Relaxed structures: amorphous Hf43Al33Ti24 oxide

A learned potential made each cell by melting and quenching, and DFT then relaxed it at 0 K.

A cell of the glass, with its volume free (Al12Hf15O64Ti8), relaxed in r2SCAN+rVV10:
99
Lattice="10.3673 0 0 0 10.3673 0 0 0 10.3673" pbc="T T T"
Hf 8.5 3.508 0.218
Hf 5.003 2.494 0.347
O 6.526 3.882 0.307
O 1.116 4.923 0.274
O 8.944 10.268 0.331
O 5.761 8.855 0.523
Hf 3.069 5.582 0.624
O 3.183 9.454 0.907
O 6.986 6.329 0.967
O 0.733 8.965 1.279
O 6.269 0.88 1.376
O 9.255 4.967 1.421
Al 4.786 10.097 1.409
O 8.876 8.08 1.456
O 3.688 1.409 1.798
Al 5.992 5.028 1.76
O 8.295 2.445 1.991
O 5.09 3.524 2.15
O 4.547 6.129 2.072
O 1.971 6.594 2.067
Al 9.474 9.801 2.069
Ti 0.694 5.006 2.181
O 0.341 0.869 2.266
O 2.532 4.117 2.347
Ti 8.354 6.527 2.343
Hf 2.19 0.042 2.449
Al 0.828 7.798 2.773
Al 7.088 1.428 2.86
O 4.604 9.482 3.119
Ti 9.701 2.112 3.224
O 0.274 3.556 3.229
O 7.113 4.967 3.175
O 10.15 6.399 3.176
O 8.375 0.281 3.321
Hf 3.681 2.91 3.453
O 2.217 8.658 3.524
Hf 3.686 7.203 3.596
O 7.555 7.539 3.616
O 10.102 8.994 3.65
O 5.599 1.541 3.803
O 2.608 1.161 4.06
O 8.251 2.704 4.531
O 2.621 5.893 4.629
Ti 5.089 0.043 4.733
Ti 7.033 4.179 4.827
O 10.36 1.329 4.947
O 5.019 7.323 5.028
O 5.304 3.776 5.087
Ti 9.467 9.849 5.113
O 6.565 9.651 5.299
Hf 6.911 7.637 5.4
O 2.876 3.054 5.542
O 7.553 5.701 5.76
O 0.247 3.956 5.887
Hf 1.966 0.991 6.019
O 3.626 10.101 5.967
Ti 9.486 2.634 6.128
O 0.707 9.635 6.112
O 8.836 8.456 6.161
Hf 2.065 4.948 6.262
O 5.436 1.462 6.441
Al 4.414 2.977 6.648
O 7.848 3.468 6.875
O 8.656 1.062 7.05
O 2.01 6.965 7.106
O 3.945 4.685 7.233
O 9.776 6.102 7.19
Hf 0.163 7.913 7.334
Al 8.216 5.213 7.436
O 0.637 1.85 7.484
Al 6.975 1.846 7.58
O 3.171 1.755 7.71
Hf 4.527 0.008 7.847
O 6.532 0.065 8.086
O 1.409 4.442 8.218
O 6.689 5.853 8.168
Al 3.232 7.64 8.205
O 4.921 8.183 8.171
O 5.593 3.038 8.307
O 2.666 9.351 8.309
Al 5.285 4.78 8.393
O 10.334 9.384 8.809
Hf 9.74 0.963 8.879
O 8.939 4.701 9.032
Hf 1.838 2.696 9.144
Al 0.193 5.424 9.093
O 7.818 1.813 9.346
O 7.792 8.382 9.303
O 10.358 7.141 9.386
Hf 6.168 7.248 9.704
O 4.814 0.662 9.82
O 4.738 5.722 9.773
O 2.665 7.26 9.83
O 1.55 0.734 9.908
O 10.277 2.59 9.96
Ti 1.876 9.291 10.016
Hf 6.979 10.24 10
O 3.394 3.517 10.143
Al 9.383 8.419 10.126

A cell of the glass, with its volume free (Al12Hf16O66Ti8), relaxed in r2SCAN+rVV10:
102
Lattice="10.562 0 0 0 10.562 0 0 0 10.562" pbc="T T T"
O 5.264 4.441 0.012
O 2.096 3.22 0.05
O 7.948 5.399 0.31
Hf 7.98 0.878 0.382
O 9.168 8.217 0.381
O 5.327 9.83 0.67
O 6.505 7.313 0.804
Hf 0.581 7.456 0.784
O 10.508 4.236 0.862
O 2.816 0.063 1.048
O 1.932 5.839 1.089
Hf 0.834 0.341 1.387
O 3.553 8.044 1.351
Ti 8.916 4.754 1.618
Al 8.127 7.319 1.637
O 6.594 1.482 1.748
O 9.219 0.253 1.873
Hf 4.55 0.878 1.873
O 9.776 6.463 1.922
Hf 1.744 3.774 1.967
Ti 5.471 8.461 1.961
O 0.821 9.012 2.057
O 0.595 2.052 2.383
O 3.16 2.351 2.429
Ti 3.115 6.598 2.424
O 7.454 8.706 2.596
O 8.421 3.225 2.838
O 4.915 6.752 2.899
O 7.694 5.987 3.009
O 5.672 3.845 3.222
O 5 9.754 3.179
O 2.993 4.804 3.29
Al 8.516 9.951 3.254
Al 6.83 2.392 3.441
Al 6.015 5.518 3.428
Al 9.982 2.751 3.478
O 0.374 4.267 3.509
O 1.791 7.152 3.573
O 5.148 1.549 3.879
Al 1.037 8.776 3.901
O 9.891 9.263 4.114
O 7.548 0.575 4.188
Hf 3.88 3.096 4.185
O 2.131 10.108 4.294
Ti 0.914 5.633 4.727
O 9.955 6.5 4.722
Al 8.072 6.409 4.845
O 9.926 1.912 4.98
O 6.286 5.926 5.094
Hf 5.59 10.393 5.1
O 7.104 2.817 5.344
O 8.01 8.042 5.507
O 2.312 2.989 5.572
O 5.244 8.584 5.728
O 4.573 4.03 5.792
O 1.027 8.442 5.836
O 3.935 0.453 6.018
Ti 8.257 1.349 5.994
Ti 9.621 8.685 5.957
O 2.176 6.019 6.123
Ti 2.467 9.998 6.073
O 0.242 4.415 6.178
O 8.226 5.164 6.164
O 9.074 10.328 6.393
Hf 0.621 2.397 6.523
Hf 6.389 4.441 6.497
O 6.678 0.531 6.743
O 1.221 0.502 7.063
Al 9.62 5.278 7.098
Hf 3.121 4.475 7.154
O 9.849 6.996 7.287
O 9.107 2.241 7.449
O 3.036 8.536 7.416
Hf 5.085 7.795 7.506
O 4.969 5.687 7.639
Hf 1.365 7.411 7.805
O 1.63 3.181 8.19
O 10.466 9.066 8.16
O 4.215 3.042 8.349
Al 6.554 0.101 8.436
O 7.08 7.297 8.402
O 6.901 4.01 8.513
O 5.201 9.598 8.536
O 9.668 4.433 8.638
O 2.253 5.698 8.609
Al 1.044 10.273 8.814
Al 8.446 3.137 8.862
O 2.764 0.324 9.015
Hf 8.855 8.125 9.004
O 6.667 1.612 9.329
O 7.936 9.967 9.332
Ti 3.03 2.086 9.444
O 4.508 7.379 9.546
Al 5.57 3.026 9.585
Hf 0.868 4.614 9.629
O 0.114 6.626 9.561
Hf 6.056 6.028 9.837
O 1.711 8.63 9.781
Hf 3.723 9.216 10.041
O 0.245 0.567 10.114
O 8.728 2.578 10.485
O 4.455 1.888 10.559

A cell of the glass, with its volume free (Al12Hf15O66Ti9), relaxed in r2SCAN+rVV10:
102
Lattice="10.6671 0 0 0 10.6671 0 0 0 10.6671" pbc="T T T"
O 6.916 5.144 0.005
Hf 8.367 0.8 0.072
O 6.347 -0.001 0.253
O 7.328 2.483 0.573
O 2.647 2.828 0.688
O 2.801 7.758 0.789
O 1.427 5.379 0.976
Hf 2.502 9.774 1.064
O 9.876 1.63 1.158
O 9.378 5.385 1.324
Hf 9.553 8.617 1.315
O 5.404 6.423 1.413
O 0.48 9.964 1.386
O 7.629 7.888 1.702
Hf 3.359 6.042 1.826
O 8.432 10.247 1.759
O 4.868 2.492 1.859
Hf 7.34 5.852 1.899
Hf 6.492 9.655 2.083
Al 6.534 2.515 2.18
O 4.486 10.002 2.166
O 2.278 0.787 2.315
Ti 3.175 2.627 2.379
Ti 0.252 1.11 2.467
Hf 0.307 4.742 2.621
O 0.856 2.847 2.928
O 7.241 3.95 2.877
O 10.308 7.718 2.859
O 6.865 1.011 3.075
O 3.257 4.366 3.113
O 1.646 6.158 3.33
O 2.407 9.19 3.251
O 4.129 6.804 3.535
Al 3.561 10.599 3.584
Ti 1.151 8.016 3.826
O 6.93 6.208 3.912
O 9.786 0.673 3.965
O 9.666 5.083 3.966
O 3.579 1.684 4.137
O 6.238 8.794 4.128
Al 8.13 1.211 4.283
Al 5.57 7.16 4.437
Hf 7.973 4.635 4.812
Hf 3.035 5.599 4.897
O 0.346 9.138 5.137
O 4.528 10.484 5.199
O 8.03 2.671 5.263
O 2.074 7.356 5.346
O 7.576 0.16 5.637
Al 6.118 9.807 5.566
Ti 4.097 1.585 5.903
O 3.824 3.796 5.856
O 4.601 6.746 5.953
O 1.496 4.945 6.08
Ti 9.835 10.361 6.078
O 6.67 5.021 6.329
O 9.154 5.275 6.477
Al 1.368 8.461 6.494
O 5.768 2.217 6.588
O 9.75 1.342 6.663
O 2.418 1.665 6.679
Al 2.163 3.464 6.889
O 5.86 8.866 7.071
O 2.932 9.038 7.113
Hf 7.838 1.798 7.262
Al 0.143 5.376 7.319
O 0.305 7.252 7.346
Al 4.304 7.934 7.251
O 8.829 9.431 7.303
Hf 5.225 4.006 7.441
O 0.585 9.915 7.434
O 0.624 3.615 7.836
Ti 7.897 5.572 7.839
O 4.314 0.618 7.959
O 3.29 3.899 8.236
O 7.409 3.58 8.288
O 8.171 7.335 8.335
Hf 2.371 0.038 8.399
O 5.894 5.624 8.519
O 6.863 0.491 8.557
Hf 10.198 8.555 8.676
Hf 7.153 9.058 8.699
O 9.519 5.283 8.846
O 3.896 7.29 8.841
Al 10.637 2.495 9.041
O 9.055 1.774 9.068
O 1.288 1.404 9.242
O 1.398 5.946 9.228
O 5.313 2.746 9.421
O 1.562 8.987 9.548
Ti 5.131 0.904 9.56
Al 2.373 7.369 9.724
O 8.842 9.582 9.928
Al 6.805 3.559 9.981
Hf 2.254 4.103 9.962
O 6.048 8.099 9.996
Ti 5.339 6.414 10.111
O 3.537 0.04 10.226
O 0.213 3.686 10.338
Ti 10.413 5.526 10.425
O 10.214 7.463 10.441
O 3.786 5.343 10.575

A cell of the glass, with its volume free (Al10Hf15O63Ti9), relaxed in r2SCAN+rVV10:
97
Lattice="10.5602 0 0 0 10.5602 0 0 0 10.5602" pbc="T T T"
Al 4.263 1.056 0.123
Hf 4.548 8.445 0.183
O 2.535 8.465 0.198
O 8.765 10.184 0.416
Al 9.901 1.065 0.629
O 1.034 6.573 0.67
Hf 6.862 10.506 0.719
O 9.479 5.04 0.757
O 3.326 1.93 1.244
O 0.206 2.67 1.287
O 3.476 5.025 1.338
O 4.67 10.301 1.284
Hf 7.582 4.732 1.378
O 10.151 8.293 1.593
Al 1.384 8.055 1.7
O 5.015 7.519 1.803
O 7.096 1.455 1.898
Hf 2.263 3.54 1.863
O 7.27 9.135 2.253
Al 9.088 9.552 2.274
O 9.89 0.602 2.372
O 2.173 9.397 2.693
Hf 3.172 0.543 2.843
O 6.295 3.865 2.828
O 7.569 6.225 2.786
O 8.907 3.931 2.999
O 1.873 7.054 3.119
O 1.744 1.803 3.273
Hf 6.191 7.713 3.333
Hf 10.311 2.307 3.353
O 1.01 4.19 3.504
O 3.549 3.784 3.644
O 4.84 0.938 3.835
Hf 6.667 1.929 3.759
Al 0.955 5.868 3.998
Al 5.144 4.379 4.086
Ti 8.496 5.278 4.118
O 9.079 9.475 4.106
O 9.892 6.484 4.183
O 4.674 8.722 4.298
O 8.584 1.881 4.415
Hf 2.586 8.359 4.549
O 5.468 6.055 4.575
Al 2.501 3.973 5.049
O 2.926 10.444 5.032
O 6.775 0.184 5.089
O 5.793 3.107 5.204
O 7.456 7.628 5.152
Ti 9.312 8.118 5.234
O 0.73 8.64 5.186
Al 5.057 10.248 5.151
O 2.12 5.732 5.306
O 0.056 1.107 5.648
O 7.734 5.055 5.734
Hf 8.659 0.364 5.816
O 1.687 2.733 5.964
O 10.058 4.283 6.045
Al 6.547 6.382 6.112
Ti 2.154 0.979 6.347
O 3.83 4.241 6.272
O 2.594 7.851 6.65
O 10.241 6.924 6.738
O 9.347 9.233 6.716
Al 5.011 2.944 6.797
O 4.959 9.653 6.833
Ti 10.303 2.641 6.857
Ti 3.389 6.024 6.86
O 3.761 1.558 7.092
Ti 0.785 8.351 7.108
Ti 9.217 5.434 7.326
O 5.171 6.448 7.25
O 8.682 1.65 7.353
O 6.153 1.473 7.49
O 1.52 10.243 7.591
O 7.628 6.443 7.714
O 5.93 3.937 7.994
Ti 5.108 0.135 8.195
O 2.574 5.622 8.314
O 0.578 2.614 8.396
O 8.763 3.954 8.371
Hf 7.304 2.577 8.829
O 10.274 5.703 8.981
O 0.494 8.366 9.028
Hf 6.268 5.732 9.061
O 3.522 0.052 9.417
Ti 1.666 9.802 9.464
O 5.935 9.418 9.597
O 4.604 6.621 9.845
Hf 10.334 3.724 9.937
O 5.839 1.411 9.997
O 8.872 2.191 10.218
O 6.706 4.087 10.289
Hf 2.645 5.82 10.33
O 1.722 4.047 10.433
O 0.81 0.334 10.46
O 7.601 6.521 10.533
Hf 9.701 6.906 10.489

A cell of the glass, with its volume free (Al12Hf15O64Ti8), relaxed in r2SCAN+rVV10:
99
Lattice="10.4327 0 0 0 10.4327 0 0 0 10.4327" pbc="T T T"
Al 4.148 0.18 0.073
Ti 10.379 9.002 0.074
O 5.899 3.275 0.271
Al 7.312 9.888 0.432
O 3.939 6.761 0.524
O 6.706 8.121 0.468
Hf 2.093 2.421 0.56
O 5.833 0.251 0.792
Hf 4.437 4.701 0.837
Al 2.81 8.033 0.967
O 7.774 5.436 1.075
O 10.045 7.125 1.255
Ti 8.245 7.189 1.321
O 8.724 9.194 1.265
O 3.877 1.563 1.387
O 8.123 1.006 1.543
O 0.404 2.009 1.487
Hf 0.896 5.547 1.541
O 3.518 9.509 1.488
Al 9.121 2.659 1.643
O 2.493 4.231 1.723
Hf 6.113 1.999 1.867
O 0.597 9.61 2.03
O 1.987 7.193 2.227
O 10.166 4.108 2.375
O 7.671 3.19 2.583
O 5.038 3.801 2.562
Ti 9.361 10.308 2.82
O 5.463 6.229 2.979
O 7.987 7.112 3.119
Hf 3.677 0.25 3.178
Al 0.782 2.752 3.197
Hf 7.278 5.052 3.215
Al 1.014 8.302 3.304
O 2.246 1.704 3.416
O 5.508 1.087 3.57
O 9.938 1.552 3.691
O 9.812 8.807 3.999
O 5.148 9.126 4.03
Al 4.525 4.42 4.141
O 0.512 6.644 4.157
Ti 4.725 7.318 4.228
O 2.399 8.936 4.25
O 8.016 0.188 4.271
Al 9.205 7.132 4.498
O 1.399 3.696 4.619
O 8.739 5.316 4.593
O 3.425 5.778 4.566
O 6.188 4.363 4.799
Al 6.337 10.318 4.814
O 3.43 0.586 5.252
O 4.08 3.165 5.286
Ti 2.492 2.195 5.356
Hf 1.594 5.604 5.439
O 5.683 6.879 5.6
Hf 9.275 1.233 5.653
O 8.227 3.009 5.893
Al 2.689 9.579 5.873
O 0.843 1.316 5.951
O 5.922 1.024 6.256
Hf 6.155 3.019 6.336
O 8.976 7.053 6.318
O 6.94 9.286 6.278
Hf 8.829 4.895 6.588
O 1.924 7.035 6.755
O 4.087 8.941 6.795
O 9.489 10.05 6.845
O 0.453 4.723 6.973
O 2.644 2.184 7.318
Al 5.758 6.445 7.276
O 6.934 5.095 7.396
O 1.806 9.683 7.415
Hf 8.459 8.575 7.536
O 9.605 1.952 7.726
O 4.891 3.708 7.707
Hf 5.624 9.888 7.719
Hf 1.023 1.038 8.103
O 4.272 6.654 8.209
O 6.51 7.811 8.224
Hf 2.764 8.007 8.219
O 7.195 2.556 8.318
Ti 3.935 2.517 8.559
O 9.084 4.857 8.687
Al 0.377 4.433 8.79
O 4.916 1.006 8.873
Ti 8.519 1.522 9.072
O 7.489 10.243 9.058
O 0.965 2.837 9.282
O 9.348 8.107 9.314
O 4.384 9.037 9.437
Hf 7.303 4.266 9.521
O 10.195 0.207 9.656
O 2.56 0.88 9.727
O 3.408 3.661 9.905
O 5.831 5.614 9.901
Ti 5.379 7.383 9.851
O 1.719 8.339 10.025
O 1.043 5.41 10.06
O 8.673 2.889 10.354
